Relaxed structures: I4/mmm In(101) on Fm-3m Cu(111)

7 cells of In(101) on 12 of Cu(111), with [1-5-1] along [1-21]; the film is strained by −0.1% and −0.7% in the plane and +0.8% along its normal. The learned potential PET-MAD placed the film on the substrate, for up to three pairs of terminations. DFT then relaxed up to 6 Å on each side of the interface, with the rest of the substrate held and the rest of the film rigid, and the same atoms of each slab alone.

The interface (Cu72In35), relaxed in r2SCAN+rVV10:
107
Lattice="0 8.7432 0 -7.5718 -4.3716 0 0 0 38.4" pbc="T T F"
Cu -5.047 -1.462 7.627
Cu -6.309 0.724 7.627
Cu -3.785 0.724 7.627
Cu -1.261 0.724 7.627
Cu -5.047 2.909 7.627
Cu -2.523 2.909 7.627
Cu 0.001 2.909 7.627
Cu -6.309 5.095 7.627
Cu -3.785 5.095 7.627
Cu -1.261 5.095 7.627
Cu -2.523 7.281 7.627
Cu 0.001 7.281 7.627
Cu -6.31 -0.734 9.654
Cu -3.786 -0.734 9.654
Cu -5.048 1.452 9.654
Cu -2.524 1.452 9.654
Cu 0 1.452 9.654
Cu -6.31 3.638 9.654
Cu -3.786 3.638 9.654
Cu -1.262 3.638 9.654
Cu -5.048 5.823 9.654
Cu -2.524 5.823 9.654
Cu 0 5.823 9.654
Cu -1.262 8.009 9.654
Cu -7.567 -4.369 11.687
Cu -6.305 -2.184 11.687
Cu -3.781 -2.184 11.687
Cu -7.567 0.002 11.687
Cu -5.043 0.002 11.687
Cu -2.519 0.002 11.687
Cu -6.305 2.188 11.687
Cu -3.781 2.188 11.687
Cu -1.257 2.188 11.687
Cu -5.043 4.374 11.687
Cu -2.519 4.374 11.687
Cu -1.257 6.559 11.687
Cu -7.554 -1.462 13.743
Cu -5.041 -1.459 13.74
Cu -2.522 -1.443 13.719
Cu -1.261 0.746 13.745
Cu -2.522 2.918 13.741
Cu -6.318 5.091 13.743
Cu -3.792 5.093 13.72
Cu -1.247 5.097 13.718
Cu 0.001 7.286 13.737
Cu -6.293 0.721 13.754
Cu -3.784 0.743 13.758
Cu -5.058 2.907 13.756
Cu -2.513 5.83 15.699
Cu -7.56 -2.913 15.823
Cu -6.279 -0.742 15.821
Cu -3.775 -0.711 15.777
Cu -1.254 -0.7 15.762
Cu -7.541 1.455 15.77
Cu -2.509 1.479 15.825
Cu -6.317 3.635 15.82
Cu -3.79 3.63 15.776
Cu -1.229 3.636 15.76
Cu -5.056 5.809 15.764
Cu -5.033 1.458 15.858
Cu -2.496 4.402 17.711
Cu -3.783 6.53 17.714
Cu -1.296 6.577 17.707
Cu -2.552 -0.012 17.834
Cu -5.019 4.367 17.836
Cu -0.004 4.417 17.819
Cu -6.287 -2.197 17.907
Cu -5.057 -0.009 17.914
Cu -0.035 0.006 17.898
Cu -6.333 2.212 17.913
Cu -3.758 2.208 17.92
Cu -1.242 2.232 17.894
In -3.941 -1.526 20.159
In -7.253 -1.058 20.194
In -1.767 0.862 20.188
In -5.055 1.465 20.214
In -3.025 3.946 20.169
In -6.172 4.642 20.191
In -0.65 6.394 20.167
In -5.972 -2.592 22.846
In -1.691 2.436 22.832
In -4.927 3.039 22.849
In -2.752 5.573 22.758
In -0.592 8.031 22.81
In -3.829 -0.076 22.85
In -7.084 0.514 22.853
In -5.747 -1.112 25.577
In -0.338 0.762 25.577
In -3.583 1.386 25.577
In -6.829 2.011 25.577
In -1.42 3.884 25.577
In -4.665 4.509 25.577
In -2.502 7.007 25.577
In -4.276 -2.358 28.23
In -7.521 -1.734 28.23
In -2.112 0.14 28.23
In -5.357 0.764 28.23
In -3.194 3.262 28.23
In -6.439 3.887 28.23
In -1.031 5.76 28.23
In -6.063 -2.975 30.947
In -3.9 -0.477 30.947
In -7.145 0.147 30.947
In -1.737 2.021 30.947
In -4.982 2.646 30.947
In -2.818 5.144 30.947
In -0.655 7.642 30.947

The strained slab of I4/mmm In(101) alone (In35), relaxed in r2SCAN+rVV10:
35
Lattice="0 8.7432 0 -7.5718 -4.3716 0 0 0 24" pbc="T T F"
In -4.02 -1.62 6.654
In -7.266 -0.996 6.654
In -1.857 0.878 6.654
In -5.102 1.502 6.654
In -2.94 4 6.654
In -6.185 4.625 6.653
In -0.776 6.498 6.654
In -5.864 -2.395 9.331
In -3.701 0.103 9.332
In -6.946 0.728 9.332
In -1.537 2.601 9.332
In -4.782 3.226 9.331
In -2.62 5.723 9.332
In -0.455 8.222 9.332
In -2.276 -1.185 11.987
In -5.521 -0.56 11.987
In -0.113 1.313 11.987
In -3.358 1.938 11.987
In -6.603 2.563 11.987
In -1.194 4.436 11.987
In -4.439 5.061 11.987
In -4.05 -1.807 14.64
In -7.295 -1.182 14.64
In -1.886 0.691 14.64
In -5.132 1.316 14.64
In -2.968 3.814 14.64
In -6.213 4.438 14.64
In -0.805 6.312 14.64
In -5.838 -2.424 17.358
In -3.674 0.075 17.358
In -6.919 0.699 17.358
In -1.511 2.573 17.358
In -4.756 3.197 17.358
In -2.592 5.695 17.358
In -0.429 8.193 17.358
